Relaxed structures: CdInAsS

In CdInAsS, one Cd atom in 7 was replaced by Cu or Zn. All runs used one cell of 28 atoms, in which the atoms and the lattice relaxed.

CdInAsS (R3m), relaxed in r2SCAN+rVV10 (our DFT code):
{"group": "R3m", "cell": {"a": 4.231, "c": 20.637}, "sites": [["As", "3a", 0, 0, 0.1266], ["Cd", "3a", 0, 0, 0], ["In", "3a", 0, 0, 0.5019], ["S", "3a", 0, 0, 0.6246]]}

CdInAsS (R3m), relaxed in LDA (CP2K):
{"group": "R3m", "cell": {"a": 4.199, "c": 20.483}, "sites": [["As", "3a", 0, 0, 0.8739], ["Cd", "3a", 0, 0, 0.9999], ["In", "3a", 0, 0, 0.4979], ["S", "3a", 0, 0, 0.3751]]}

Cu substituting for Cd in CdInAsS (R3m), 1 in 7, relaxed in r2SCAN (our DFT code):
{"group": "R3", "cell": {"a": 11.105, "c": 20.708}, "sites": [["As", "3a", 0, 0, 0.8874], ["As", "9b", 0.047, 0.2395, 0.5395], ["As", "9b", 0.1425, 0.7148, 0.8741], ["Cd", "9b", 0.0507, 0.245, 0.6664], ["Cd", "9b", 0.1417, 0.7197, 0.0011], ["Cu", "3a", 0, 0, 0.0038], ["In", "3a", 0, 0, 0.4963], ["In", "9b", 0.0473, 0.2357, 0.1604], ["In", "9b", 0.1489, 0.7123, 0.4983], ["S", "3a", 0, 0, 0.3746], ["S", "9b", 0.0439, 0.2202, 0.0393], ["S", "9b", 0.1455, 0.7156, 0.376]]}

Cu substituting for Cd in CdInAsS (R3m), 1 in 7, relaxed in PBEsol (our DFT code):
{"group": "R3", "cell": {"a": 11.024, "c": 20.582}, "sites": [["As", "3a", 0, 0, 0.111], ["As", "9b", 0.048, 0.809, 0.792], ["As", "9b", 0.1408, 0.4268, 0.1267], ["Cd", "9b", 0.0532, 0.8086, 0.6651], ["Cd", "9b", 0.1388, 0.4216, 0.9999], ["Cu", "3a", 0, 0, 0.9945], ["In", "3a", 0, 0, 0.504], ["In", "9b", 0.0452, 0.8162, 0.1688], ["In", "9b", 0.1448, 0.4309, 0.5068], ["S", "3a", 0, 0, 0.6261], ["S", "9b", 0.0488, 0.8121, 0.2914], ["S", "9b", 0.1577, 0.4474, 0.6282]]}

Cu substituting for Cd in CdInAsS (R3m), 1 in 7, relaxed in r2SCAN+rVV10 (our DFT code):
{"group": "R3", "cell": {"a": 11.051, "c": 20.621}, "sites": [["As", "3a", 0, 0, 0.1122], ["As", "9b", 0.048, 0.8091, 0.7924], ["As", "9b", 0.1409, 0.427, 0.1272], ["Cd", "9b", 0.0532, 0.8084, 0.6655], ["Cd", "9b", 0.1388, 0.4215, 0.0003], ["Cu", "3a", 0, 0, 0.9957], ["In", "3a", 0, 0, 0.5038], ["In", "9b", 0.0454, 0.8157, 0.1684], ["In", "9b", 0.1449, 0.4309, 0.5063], ["S", "3a", 0, 0, 0.6256], ["S", "9b", 0.0489, 0.8123, 0.2909], ["S", "9b", 0.1572, 0.4468, 0.6275]]}

Cu substituting for Cd in CdInAsS (R3m), 1 in 7, relaxed in HSE06 (our DFT code):
{"group": "R3", "cell": {"a": 11.116, "c": 20.769}, "sites": [["As", "3a", 0, 0, 0.1141], ["As", "9b", 0.0479, 0.8092, 0.7927], ["As", "9b", 0.1411, 0.4272, 0.127], ["Cd", "9b", 0.0529, 0.8088, 0.6656], ["Cd", "9b", 0.1391, 0.4223, 0.9999], ["Cu", "3a", 0, 0, 0.9958], ["In", "3a", 0, 0, 0.5039], ["In", "9b", 0.0458, 0.8153, 0.1689], ["In", "9b", 0.1445, 0.4304, 0.5065], ["S", "3a", 0, 0, 0.6251], ["S", "9b", 0.0486, 0.8116, 0.2906], ["S", "9b", 0.1542, 0.4429, 0.6267]]}

Cu substituting for Cd in CdInAsS (R3m), 1 in 7, relaxed in LDA (CP2K):
{"group": "R3", "cell": {"a": 10.96, "c": 20.454}, "sites": [["As", "3a", 0, 0, 0.1107], ["As", "9b", 0.0479, 0.8089, 0.792], ["As", "9b", 0.1408, 0.4266, 0.1268], ["Cd", "9b", 0.0534, 0.8087, 0.6656], ["Cd", "9b", 0.1388, 0.4218, 0.0005], ["Cu", "3a", 0, 0, 0.9942], ["In", "3a", 0, 0, 0.5038], ["In", "9b", 0.045, 0.8164, 0.1686], ["In", "9b", 0.1447, 0.4308, 0.5066], ["S", "3a", 0, 0, 0.6258], ["S", "9b", 0.0487, 0.8119, 0.2912], ["S", "9b", 0.1583, 0.4483, 0.628]]}

Zn substituting for Cd in CdInAsS (R3m), 1 in 7, relaxed in r2SCAN (our DFT code):
{"group": "R3", "cell": {"a": 11.193, "c": 20.59}, "sites": [["As", "3a", 0, 0, 0.8814], ["As", "9b", 0.0457, 0.2383, 0.5386], ["As", "9b", 0.1422, 0.7143, 0.8736], ["Cd", "9b", 0.0507, 0.2421, 0.6658], ["Cd", "9b", 0.1406, 0.7159, 0.0007], ["In", "3a", 0, 0, 0.4975], ["In", "9b", 0.0469, 0.2351, 0.1633], ["In", "9b", 0.1459, 0.7142, 0.4998], ["S", "3a", 0, 0, 0.3745], ["S", "9b", 0.0445, 0.2228, 0.0395], ["S", "9b", 0.1461, 0.7159, 0.3763], ["Zn", "3a", 0, 0, 0.0014]]}

Zn substituting for Cd in CdInAsS (R3m), 1 in 7, relaxed in PBEsol (our DFT code):
{"group": "R3", "cell": {"a": 11.124, "c": 20.46}, "sites": [["As", "3a", 0, 0, 0.8817], ["As", "9b", 0.0458, 0.2384, 0.5391], ["As", "9b", 0.1421, 0.7142, 0.8741], ["Cd", "9b", 0.0507, 0.242, 0.6662], ["Cd", "9b", 0.1407, 0.7159, 0.0012], ["In", "3a", 0, 0, 0.4972], ["In", "9b", 0.0468, 0.2351, 0.163], ["In", "9b", 0.1459, 0.7141, 0.4994], ["S", "3a", 0, 0, 0.3738], ["S", "9b", 0.0445, 0.2233, 0.039], ["S", "9b", 0.146, 0.716, 0.3756], ["Zn", "3a", 0, 0, 0.0019]]}

Zn substituting for Cd in CdInAsS (R3m), 1 in 7, relaxed in r2SCAN+rVV10 (our DFT code):
{"group": "R3", "cell": {"a": 11.142, "c": 20.493}, "sites": [["As", "3a", 0, 0, 0.8815], ["As", "9b", 0.0457, 0.2384, 0.5386], ["As", "9b", 0.1421, 0.7142, 0.8738], ["Cd", "9b", 0.0507, 0.2423, 0.6659], ["Cd", "9b", 0.1407, 0.7161, 0.001], ["In", "3a", 0, 0, 0.4975], ["In", "9b", 0.0468, 0.235, 0.1633], ["In", "9b", 0.1459, 0.7141, 0.4997], ["S", "3a", 0, 0, 0.3742], ["S", "9b", 0.0444, 0.2227, 0.0394], ["S", "9b", 0.1462, 0.716, 0.3761], ["Zn", "3a", 0, 0, 0.0015]]}

Zn substituting for Cd in CdInAsS (R3m), 1 in 7, relaxed in HSE06 (our DFT code):
{"group": "R3", "cell": {"a": 11.205, "c": 20.62}, "sites": [["As", "3a", 0, 0, 0.1194], ["As", "9b", 0.0476, 0.8089, 0.7933], ["As", "9b", 0.1409, 0.4284, 0.1281], ["Cd", "9b", 0.049, 0.8074, 0.666], ["Cd", "9b", 0.1422, 0.425, 0.0007], ["In", "3a", 0, 0, 0.5026], ["In", "9b", 0.0476, 0.8123, 0.1671], ["In", "9b", 0.145, 0.4313, 0.5034], ["S", "3a", 0, 0, 0.6252], ["S", "9b", 0.0491, 0.8124, 0.2903], ["S", "9b", 0.1539, 0.4424, 0.6267], ["Zn", "3a", 0, 0, 0.9985]]}

Zn substituting for Cd in CdInAsS (R3m), 1 in 7, relaxed in LDA (CP2K):
{"group": "R3", "cell": {"a": 11.054, "c": 20.347}, "sites": [["As", "3a", 0, 0, 0.1176], ["As", "9b", 0.0476, 0.8087, 0.7925], ["As", "9b", 0.1407, 0.4282, 0.1276], ["Cd", "9b", 0.0494, 0.8074, 0.6659], ["Cd", "9b", 0.1419, 0.4245, 0.0009], ["In", "3a", 0, 0, 0.5027], ["In", "9b", 0.0473, 0.8128, 0.1672], ["In", "9b", 0.1451, 0.4316, 0.5037], ["S", "3a", 0, 0, 0.6259], ["S", "9b", 0.0493, 0.8127, 0.2908], ["S", "9b", 0.1553, 0.4444, 0.6276], ["Zn", "3a", 0, 0, 0.9976]]}
